Relaxed structures: I-42d ZnSnP2(110) on Pm-3m RbCaF3(110)

2 cells of ZnSnP2(110) on 3 of RbCaF3(110), with [1-10] along [1-11]; the film is strained by −3.5% and −3.7% in the plane and +2.6% along its normal. The learned potential PET-MAD placed the film on the substrate, for up to three pairs of terminations. DFT then relaxed up to 6 Å on each side of the interface, with the rest of the substrate held and the rest of the film rigid, and the same atoms of each slab alone.

The interface (18 Ca, 54 F, 48 P, 18 Rb, 24 Sn and 24 Zn atoms), relaxed in r2SCAN+rVV10:
186
Lattice="4.4376 6.2758 0 -8.8753 6.2758 0 0 0 56" pbc="T T F"
F -2.216 1.978 6.846
F -6.654 8.254 6.846
F -2.216 8.254 6.846
F -4.434 5.999 7.745
F 0.004 5.999 7.745
F -4.434 12.275 7.745
Ca -6.652 6.368 7.869
Ca -2.214 6.368 7.869
Ca 2.224 6.368 7.869
Rb 0.003 3.101 7.952
Rb -4.435 9.377 7.952
Rb 0.003 9.377 7.952
F -2.219 4.557 9.232
F 2.219 4.557 9.232
F -2.219 10.833 9.232
F -6.662 7.575 9.68
F -2.224 7.575 9.68
F 2.213 7.575 9.68
Ca -2.217 3.124 10.969
F -4.436 3.17 10.991
F 0.002 3.17 10.991
Ca -6.654 9.4 10.969
F -4.436 9.446 10.991
Ca -2.217 9.4 10.969
Rb -4.436 6.248 11.063
Rb 0.001 6.248 11.063
Rb -4.437 12.524 11.063
F -2.219 1.569 12.561
F -6.656 4.707 12.561
F -2.219 4.707 12.561
F 2.219 4.707 12.561
F -6.656 7.845 12.561
F -2.219 7.845 12.561
F 0 0 14.13
Rb -4.438 3.138 14.13
Rb 0 3.138 14.13
Ca -6.656 6.276 14.13
F -4.438 6.276 14.13
Ca -2.219 6.276 14.13
F 0 6.276 14.13
Ca 2.219 6.276 14.13
Rb -4.438 9.414 14.13
F -2.219 1.569 15.699
F -6.657 4.707 15.699
F -2.219 4.707 15.699
F 2.219 4.707 15.699
F -6.656 7.845 15.699
F -2.219 7.845 15.699
Rb 0 0 17.268
F -4.438 3.138 17.268
Ca -2.219 3.138 17.268
F 0 3.138 17.268
Ca 2.219 3.138 17.268
Rb -4.438 6.276 17.268
Rb 0 6.276 17.268
F -4.438 9.414 17.268
Ca -2.219 9.414 17.268
F -2.219 1.569 18.837
F -6.656 4.707 18.837
F -2.219 4.707 18.837
F 2.219 4.707 18.837
F -6.656 7.845 18.837
F -2.219 7.845 18.837
F -4.419 6.247 20.317
F 0.019 6.313 20.303
Rb -0.027 9.417 20.32
Rb 0.016 3.138 20.399
Ca -6.632 6.276 20.418
Ca -2.199 6.282 20.383
Ca 2.235 6.276 20.389
Rb -4.381 9.411 20.404
F -4.417 12.533 20.371
F -2.274 7.897 21.905
F -2.06 4.745 21.997
F 2.159 4.697 21.975
F 2.298 7.779 22.036
F -6.596 4.786 22.076
F -6.58 7.807 22.063
F 0.057 9.261 23.029
Rb 0.034 6.385 23.227
F -4.393 9.459 23.225
F 0.048 2.897 23.278
Rb -4.337 6.395 23.25
Rb -4.437 12.549 23.298
Ca -2.198 3.169 23.531
Ca 2.247 3.184 23.561
Ca -2.127 9.388 23.602
F -3.342 4.654 24.913
F -1.665 7.695 24.911
F 2.841 4.785 25.032
P -2.633 11.23 26.077
P -0.289 4.85 26.218
P -5.017 7.978 26.172
P 1.658 7.964 26.187
Zn -0.553 7.138 26.531
Sn -4.865 10.408 26.641
Sn -2.527 4.115 26.738
Zn -7.048 7.096 26.861
Zn -1.798 10.523 28.223
Zn 0.468 4.258 28.334
P -1.639 8.195 28.306
P 0.558 1.92 28.4
Sn -3.954 7.337 28.387
Sn 2.686 7.299 28.372
P -4.021 4.876 28.551
P 2.694 4.85 28.601
P -0.631 4.896 30.346
P -2.815 11.149 30.323
Zn -2.845 4.207 30.482
Sn -7.281 7.337 30.498
Sn -0.642 7.372 30.458
P -4.953 8.166 30.538
P 1.698 8.167 30.521
Zn -5.019 10.478 30.518
P -3.863 5.039 32.412
P 2.793 5.039 32.412
Sn 0.47 4.222 32.505
Zn -3.958 7.349 32.505
Zn 2.699 7.349 32.505
Sn -1.749 10.498 32.505
P 0.469 1.759 32.597
P -1.75 8.035 32.597
Sn -2.858 4.222 34.549
Zn -7.284 7.351 34.547
Zn -0.628 7.351 34.547
P -5.076 8.034 34.456
P 1.58 8.034 34.456
Sn -5.077 10.498 34.549
P -0.535 5.041 34.641
P -2.754 11.317 34.641
P 0.574 1.902 36.499
P -1.645 8.177 36.499
Zn 0.48 4.211 36.592
Sn -3.968 7.36 36.592
Sn 2.689 7.36 36.592
Zn -1.739 10.487 36.592
P -3.969 4.897 36.684
P 2.688 4.897 36.684
P -0.638 4.896 38.543
P -2.857 11.172 38.543
Zn -2.847 4.213 38.634
Sn -7.295 7.36 38.636
Sn -0.639 7.36 38.636
Zn -5.066 10.489 38.634
P -4.973 8.179 38.727
P 1.683 8.179 38.727
P -3.863 5.039 40.586
P 2.793 5.039 40.586
Sn 0.47 4.222 40.679
Zn -3.958 7.349 40.679
Zn 2.699 7.349 40.679
Sn -1.749 10.498 40.679
P 0.469 1.759 40.771
P -1.75 8.035 40.771
P -5.076 8.034 42.63
P 1.58 8.034 42.63
Sn -2.858 4.222 42.723
Zn -7.284 7.351 42.721
Zn -0.628 7.351 42.721
Sn -5.077 10.498 42.723
P -0.535 5.041 42.815
P -2.754 11.317 42.815
P 0.594 1.89 44.671
Zn 0.495 4.202 44.739
Sn -3.956 7.362 44.747
Sn 2.701 7.362 44.747
P -1.625 8.165 44.671
Zn -1.724 10.478 44.739
P -3.944 4.892 44.891
P 2.712 4.892 44.891
P -0.672 4.859 46.682
P -2.891 11.135 46.682
Sn -7.278 7.323 46.823
Sn -0.622 7.323 46.823
P -4.967 8.2 46.865
P 1.69 8.199 46.865
Zn -2.913 4.257 46.976
Zn -5.132 10.533 46.976
Zn -3.678 7.086 48.423
Zn 2.978 7.086 48.423
Sn 0.834 4.054 48.479
Sn -1.385 10.33 48.479
P 0.623 1.672 49.059
P -3.693 4.919 49.137
P 2.964 4.919 49.137
P -1.596 7.948 49.059

The strained slab of I-42d ZnSnP2(110) alone (48 P, 24 Sn and 24 Zn atoms), relaxed in r2SCAN+rVV10:
96
Lattice="4.4376 6.2758 0 -8.8753 6.2758 0 0 0 38.4" pbc="T T F"
P -6.95 4.939 7.663
P -0.294 4.939 7.663
P -4.876 7.942 7.741
P 1.781 7.942 7.741
Sn -2.419 4.051 8.328
Sn -4.637 10.326 8.328
Zn -6.942 7.096 8.405
Zn -0.286 7.096 8.405
Zn 0.444 4.267 9.849
Zn -1.775 10.543 9.849
P 0.636 1.936 9.944
P -1.583 8.212 9.944
Sn -3.895 7.322 9.974
Sn 2.762 7.322 9.974
P -3.959 4.849 10.108
P 2.698 4.849 10.108
P -0.582 4.898 11.922
P -2.8 11.174 11.922
Zn -2.795 4.203 12.07
Sn -7.233 7.368 12.069
Sn -0.576 7.368 12.069
P -4.897 8.167 12.124
P 1.759 8.167 12.124
Zn -5.014 10.479 12.07
P -3.819 5.044 13.996
P 2.837 5.044 13.996
Sn 0.514 4.227 14.09
Zn -3.914 7.354 14.089
Zn 2.743 7.354 14.089
Sn -1.705 10.502 14.09
P 0.513 1.763 14.181
P -1.706 8.039 14.181
P -5.032 8.039 16.04
P 1.624 8.039 16.04
Sn -2.814 4.227 16.134
Zn -7.24 7.355 16.131
Zn -0.584 7.355 16.131
Sn -5.032 10.502 16.134
P -0.492 5.046 16.225
P -2.71 11.322 16.225
P 0.618 1.906 18.084
P -1.601 8.182 18.084
Zn 0.524 4.216 18.176
Sn -3.924 7.364 18.177
Sn 2.733 7.364 18.177
Zn -1.695 10.492 18.176
P -3.925 4.901 18.268
P 2.732 4.901 18.268
P -0.594 4.901 20.127
P -2.813 11.177 20.127
Zn -2.803 4.218 20.218
Sn -7.251 7.364 20.221
Sn -0.595 7.364 20.221
Zn -5.022 10.493 20.218
P -4.929 8.184 20.312
P 1.727 8.184 20.312
P -3.819 5.044 22.171
P 2.837 5.044 22.171
Sn 0.514 4.227 22.264
Zn -3.914 7.354 22.263
Zn 2.743 7.354 22.263
Sn -1.705 10.502 22.264
P 0.513 1.763 22.355
P -1.706 8.039 22.355
P -5.032 8.039 24.214
P 1.624 8.039 24.214
Sn -2.814 4.227 24.308
Zn -7.24 7.355 24.305
Zn -0.584 7.355 24.305
Sn -5.032 10.502 24.308
P -0.492 5.046 24.399
P -2.71 11.322 24.399
P 0.638 1.894 26.255
Zn 0.539 4.207 26.323
Sn -3.912 7.366 26.332
Sn 2.745 7.366 26.332
P -1.581 8.17 26.255
Zn -1.68 10.483 26.323
P -3.9 4.897 26.475
P 2.756 4.897 26.475
P -0.628 4.864 28.267
P -2.847 11.139 28.267
Sn -7.234 7.328 28.408
Sn -0.578 7.328 28.408
P -2.704 1.928 28.45
P -4.923 8.204 28.45
Zn -2.869 4.262 28.56
Zn -5.088 10.538 28.56
Zn -3.634 7.091 30.008
Zn 3.022 7.091 30.008
Sn 0.878 4.059 30.064
Sn -1.341 10.335 30.064
P 0.667 1.677 30.643
P -1.552 7.953 30.643
P -3.649 4.923 30.722
P 3.008 4.923 30.722
